Relaxed structures from a DFT study of CH3N(C)CH2C(CH2)O adsorbed on Ni(111)

They can include metastable forms and reference structures, such as a clean host or a free molecule. Learned potentials proposed many of the starting structures, and made any amorphous part.

A slab (C5H7NNi64O, net moment 37.6 μB), relaxed in rev-vdW-DF2 with the first 32 atoms held:
78
Lattice="9.8909 0 0 -4.9455 8.5658 0 0 0 22.5" pbc="T T F"
Ni 0 0 6
Ni 2.473 0 6
Ni 4.946 0 6
Ni 7.418 0 6
Ni -1.236 2.141 6
Ni 1.236 2.141 6
Ni 3.709 2.141 6
Ni 6.182 2.141 6
Ni -2.473 4.283 6
Ni 0 4.283 6
Ni 2.473 4.283 6
Ni 4.946 4.283 6
Ni -3.709 6.424 6
Ni -1.236 6.424 6
Ni 1.236 6.424 6
Ni 3.709 6.424 6
Ni 0 1.428 8.019
Ni 2.473 1.428 8.019
Ni 4.946 1.428 8.019
Ni 7.418 1.428 8.019
Ni -1.236 3.569 8.019
Ni 1.236 3.569 8.019
Ni 3.709 3.569 8.019
Ni 6.182 3.569 8.019
Ni -2.473 5.71 8.019
Ni 0 5.71 8.019
Ni 2.473 5.71 8.019
Ni 4.946 5.71 8.019
Ni -3.709 7.852 8.019
Ni -1.236 7.852 8.019
Ni 1.236 7.852 8.019
Ni 3.709 7.852 8.019
Ni 1.245 0.71 10.029
Ni 3.711 0.704 10.026
Ni 6.182 0.708 10.025
Ni 8.665 0.707 10.018
Ni 4.947 2.849 10.018
Ni 0.005 2.862 10.031
Ni 2.474 2.873 10.04
Ni 7.421 2.854 10.022
Ni 1.235 4.988 10.047
Ni 3.707 4.984 10.03
Ni 6.19 4.998 10.022
Ni -2.463 7.144 10.046
Ni 2.477 7.125 10.033
Ni 4.944 7.121 10.034
Ni -1.217 4.987 10.06
Ni 0.016 7.124 10.05
Ni 7.426 0.012 12.012
Ni 1.225 2.095 12.042
Ni 6.185 2.132 12.02
Ni 8.633 2.109 12.001
Ni 4.975 4.264 12.003
Ni 7.398 4.274 12.022
Ni -3.699 6.418 12.031
Ni -1.248 6.428 12.026
Ni 3.739 6.412 12.048
Ni 4.921 8.53 12.015
Ni 0.027 8.553 12.027
Ni 3.744 2.139 12.055
Ni -0.05 4.247 12.118
Ni 2.497 4.29 12.126
Ni 1.243 6.449 12.07
Ni -2.472 8.545 12.164
C 2.561 1.45 13.277
C 2.268 5.516 13.78
O 0.534 3.85 13.924
H 1.446 6.272 13.944
C 1.806 4.165 14.062
H 3.198 5.836 14.275
N 2.373 1.802 14.557
H 3.699 3.427 14.829
C 2.625 3.204 14.926
H -3.443 8.536 15.041
C 1.567 0.981 15.46
H 0.552 1.405 15.551
H 2.324 3.333 15.98
H 2.041 0.942 16.452

A slab (C5H7NNi64O, net moment 37.8 μB), relaxed in rev-vdW-DF2 with the first 32 atoms held:
78
Lattice="9.8909 0 0 -4.9455 8.5658 0 0 0 22.5" pbc="T T F"
Ni 0 0 6
Ni 2.473 0 6
Ni 4.946 0 6
Ni 7.418 0 6
Ni -1.236 2.141 6
Ni 1.236 2.141 6
Ni 3.709 2.141 6
Ni 6.182 2.141 6
Ni -2.473 4.283 6
Ni 0 4.283 6
Ni 2.473 4.283 6
Ni 4.946 4.283 6
Ni -3.709 6.424 6
Ni -1.236 6.424 6
Ni 1.236 6.424 6
Ni 3.709 6.424 6
Ni 0 1.428 8.019
Ni 2.473 1.428 8.019
Ni 4.946 1.428 8.019
Ni 7.418 1.428 8.019
Ni -1.236 3.569 8.019
Ni 1.236 3.569 8.019
Ni 3.709 3.569 8.019
Ni 6.182 3.569 8.019
Ni -2.473 5.71 8.019
Ni 0 5.71 8.019
Ni 2.473 5.71 8.019
Ni 4.946 5.71 8.019
Ni -3.709 7.852 8.019
Ni -1.236 7.852 8.019
Ni 1.236 7.852 8.019
Ni 3.709 7.852 8.019
Ni 1.249 0.709 10.025
Ni 3.705 0.708 10.046
Ni 6.181 0.711 10.02
Ni 8.664 0.708 10.02
Ni 0.011 2.847 10.025
Ni 7.423 2.849 10.022
Ni -1.23 4.998 10.018
Ni 1.252 4.996 10.033
Ni 3.723 4.99 10.048
Ni 6.18 4.987 10.031
Ni -2.467 7.137 10.029
Ni 0.022 7.134 10.035
Ni 2.49 7.133 10.029
Ni 4.935 7.121 10.04
Ni 2.483 2.865 10.05
Ni 4.95 2.867 10.06
Ni 7.426 0.022 12.002
Ni -1.224 2.133 12.021
Ni 3.72 2.116 12.027
Ni 6.207 2.115 12.023
Ni 1.24 2.156 12.027
Ni -2.424 4.267 12.003
Ni -0.007 4.268 12.011
Ni -3.652 6.417 12.042
Ni -1.183 6.407 12.016
Ni 1.243 6.442 12.049
Ni 0.007 8.564 12.031
Ni -0.005 0.015 12.054
Ni 5.01 4.245 12.121
Ni 2.454 4.261 12.069
Ni 3.701 6.425 12.125
Ni -2.449 8.563 12.165
C -3.763 7.894 13.277
C 2.743 5.621 13.782
H 2.494 4.534 13.949
O 5.049 4.942 13.932
C 4.145 5.89 14.067
H 2.003 6.272 14.273
N -3.974 7.553 14.556
H 3.849 7.904 14.826
C 4.574 7.08 14.926
H -1.95 7.697 15.039
H -2.729 6.16 15.542
C -2.861 7.252 15.457
H 4.61 6.759 15.982
H -3.059 7.68 16.45

A slab (C5H7NNi64O, net moment 37.8 μB), relaxed in rev-vdW-DF2 with the first 32 atoms held:
78
Lattice="9.8909 0 0 -4.9455 8.5658 0 0 0 22.5" pbc="T T F"
Ni 0 0 6
Ni 2.473 0 6
Ni 4.946 0 6
Ni 7.418 0 6
Ni -1.236 2.141 6
Ni 1.236 2.141 6
Ni 3.709 2.141 6
Ni 6.182 2.141 6
Ni -2.473 4.283 6
Ni 0 4.283 6
Ni 2.473 4.283 6
Ni 4.946 4.283 6
Ni -3.709 6.424 6
Ni -1.236 6.424 6
Ni 1.236 6.424 6
Ni 3.709 6.424 6
Ni 0 1.428 8.019
Ni 2.473 1.428 8.019
Ni 4.946 1.428 8.019
Ni 7.418 1.428 8.019
Ni -1.236 3.569 8.019
Ni 1.236 3.569 8.019
Ni 3.709 3.569 8.019
Ni 6.182 3.569 8.019
Ni -2.473 5.71 8.019
Ni 0 5.71 8.019
Ni 2.473 5.71 8.019
Ni 4.946 5.71 8.019
Ni -3.709 7.852 8.019
Ni -1.236 7.852 8.019
Ni 1.236 7.852 8.019
Ni 3.709 7.852 8.019
Ni 1.248 0.704 10.029
Ni 3.716 0.712 10.028
Ni 6.175 0.706 10.05
Ni 8.662 0.707 10.016
Ni 7.408 2.839 10.049
Ni 0.008 2.854 10.015
Ni 2.493 2.853 10.036
Ni -1.227 4.995 10.02
Ni 1.245 4.996 10.022
Ni 3.715 5.001 10.046
Ni 6.185 4.989 10.027
Ni -2.47 7.135 10.03
Ni 2.478 7.136 10.006
Ni 4.942 7.128 10.041
Ni 0.006 7.156 10.047
Ni 4.957 2.841 10.071
Ni 0.04 0 12.012
Ni -1.196 2.146 12.003
Ni 1.219 2.145 12.012
Ni -2.457 4.296 12.021
Ni 0.004 4.274 12.021
Ni 2.474 4.256 12.021
Ni 4.954 4.298 12.029
Ni -1.239 6.387 12.016
Ni 6.184 6.414 12.031
Ni -2.477 8.544 12.045
Ni 2.511 8.562 12.024
Ni 3.673 2.136 12.072
Ni 6.234 2.166 12.13
Ni 1.219 6.395 12.051
Ni -0.036 8.552 12.137
Ni 3.726 6.413 12.157
C 2.41 7.096 13.263
C 3.982 0.81 13.81
O 6.283 1.494 13.944
H 3.728 1.896 13.966
C 5.382 0.547 14.088
H 3.245 0.156 14.298
N 2.21 7.439 14.545
H 0.143 7.094 14.831
C 0.873 7.914 14.93
H 4.237 7.28 15.008
C 3.331 7.723 15.439
H 8.414 0.247 15.538
H 0.92 8.225 15.988
H 3.14 7.282 16.429

A slab (C5H7NNi64O, net moment 37.8 μB), relaxed in rev-vdW-DF2 with the first 32 atoms held:
78
Lattice="9.8909 0 0 -4.9455 8.5658 0 0 0 22.5" pbc="T T F"
Ni 0 0 6
Ni 2.473 0 6
Ni 4.946 0 6
Ni 7.418 0 6
Ni -1.236 2.141 6
Ni 1.236 2.141 6
Ni 3.709 2.141 6
Ni 6.182 2.141 6
Ni -2.473 4.283 6
Ni 0 4.283 6
Ni 2.473 4.283 6
Ni 4.946 4.283 6
Ni -3.709 6.424 6
Ni -1.236 6.424 6
Ni 1.236 6.424 6
Ni 3.709 6.424 6
Ni 0 1.428 8.019
Ni 2.473 1.428 8.019
Ni 4.946 1.428 8.019
Ni 7.418 1.428 8.019
Ni -1.236 3.569 8.019
Ni 1.236 3.569 8.019
Ni 3.709 3.569 8.019
Ni 6.182 3.569 8.019
Ni -2.473 5.71 8.019
Ni 0 5.71 8.019
Ni 2.473 5.71 8.019
Ni 4.946 5.71 8.019
Ni -3.709 7.852 8.019
Ni -1.236 7.852 8.019
Ni 1.236 7.852 8.019
Ni 3.709 7.852 8.019
Ni 1.242 0.707 10.015
Ni 3.723 0.708 10.03
Ni 6.186 0.713 10.03
Ni 8.661 0.707 10.02
Ni 0.009 2.873 10.049
Ni 2.483 2.853 10.016
Ni 4.952 2.863 10.041
Ni 7.426 2.856 10.027
Ni 1.24 5.006 10.05
Ni 3.714 4.994 10.006
Ni 6.182 4.99 10.046
Ni -2.46 7.121 10.036
Ni 0.005 7.133 10.029
Ni 2.46 7.124 10.046
Ni 4.951 7.131 10.022
Ni -1.218 4.994 10.071
Ni 0.01 0.002 12.021
Ni 2.461 0.013 12.012
Ni 4.962 0.015 12.044
Ni 7.449 0.021 12.016
Ni 1.253 2.105 12.003
Ni 3.73 2.107 12.013
Ni 6.192 2.145 12.032
Ni 8.652 2.122 12.021
Ni 2.496 4.252 12.026
Ni 7.41 4.268 12.029
Ni -3.684 6.437 12.02
Ni 3.726 6.454 12.05
Ni 0.006 4.225 12.13
Ni -1.249 6.458 12.072
Ni 1.231 6.462 12.138
Ni 4.964 4.274 12.157
C 3.716 5.074 13.263
C 0.055 6.851 13.811
O 0.618 4.518 13.943
H -1.012 6.525 13.966
C 0.984 5.771 14.088
H 0.25 7.817 14.298
N 3.324 5.082 14.546
H 2.58 7.04 14.835
C 2.239 5.997 14.932
H 4.509 3.434 15.023
C 3.664 3.985 15.451
H 2.802 3.306 15.563
H 1.993 5.796 15.988
H 3.947 4.389 16.435

A slab (C5H7NNi64O, net moment 37.8 μB), relaxed in rev-vdW-DF2 with the first 32 atoms held:
78
Lattice="9.8909 0 0 -4.9455 8.5658 0 0 0 22.5" pbc="T T F"
Ni 0 0 6
Ni 2.473 0 6
Ni 4.946 0 6
Ni 7.418 0 6
Ni -1.236 2.141 6
Ni 1.236 2.141 6
Ni 3.709 2.141 6
Ni 6.182 2.141 6
Ni -2.473 4.283 6
Ni 0 4.283 6
Ni 2.473 4.283 6
Ni 4.946 4.283 6
Ni -3.709 6.424 6
Ni -1.236 6.424 6
Ni 1.236 6.424 6
Ni 3.709 6.424 6
Ni 0 1.428 8.019
Ni 2.473 1.428 8.019
Ni 4.946 1.428 8.019
Ni 7.418 1.428 8.019
Ni -1.236 3.569 8.019
Ni 1.236 3.569 8.019
Ni 3.709 3.569 8.019
Ni 6.182 3.569 8.019
Ni -2.473 5.71 8.019
Ni 0 5.71 8.019
Ni 2.473 5.71 8.019
Ni 4.946 5.71 8.019
Ni -3.709 7.852 8.019
Ni -1.236 7.852 8.019
Ni 1.236 7.852 8.019
Ni 3.709 7.852 8.019
Ni 1.245 0.713 10.015
Ni 3.73 0.712 10.036
Ni 8.644 0.697 10.049
Ni 7.421 2.848 10.027
Ni 0.009 2.854 10.02
Ni 2.482 2.855 10.022
Ni 4.952 2.859 10.046
Ni -1.233 4.993 10.03
Ni 1.242 5.015 10.047
Ni 3.714 4.994 10.006
Ni 6.178 4.987 10.041
Ni -2.46 7.129 10.029
Ni 0.007 7.137 10.028
Ni 2.466 7.131 10.05
Ni 4.953 7.131 10.016
Ni 6.193 0.7 10.071
Ni 0.04 0.005 12.003
Ni 2.455 0.004 12.012
Ni 1.24 2.133 12.021
Ni 3.71 2.114 12.021
Ni -1.221 2.154 12.021
Ni 6.191 2.156 12.029
Ni -0.003 4.246 12.016
Ni 7.42 4.272 12.031
Ni -3.669 6.424 12.012
Ni -1.241 6.403 12.045
Ni 3.747 6.421 12.024
Ni 7.471 0.025 12.13
Ni 2.456 4.254 12.052
Ni 1.201 6.411 12.137
Ni -0.036 8.56 12.072
Ni 4.963 4.272 12.157
C 3.647 4.955 13.264
C 0.274 7.234 13.81
O 2.574 7.918 13.945
H 0.019 8.32 13.966
C 1.674 6.972 14.089
H -0.464 6.58 14.297
N 3.447 5.298 14.545
H 1.381 4.952 14.829
C 2.109 5.772 14.931
H 5.475 5.146 15.007
C 4.569 5.588 15.438
H 4.703 6.678 15.534
H 2.156 6.082 15.989
H 4.379 5.149 16.429
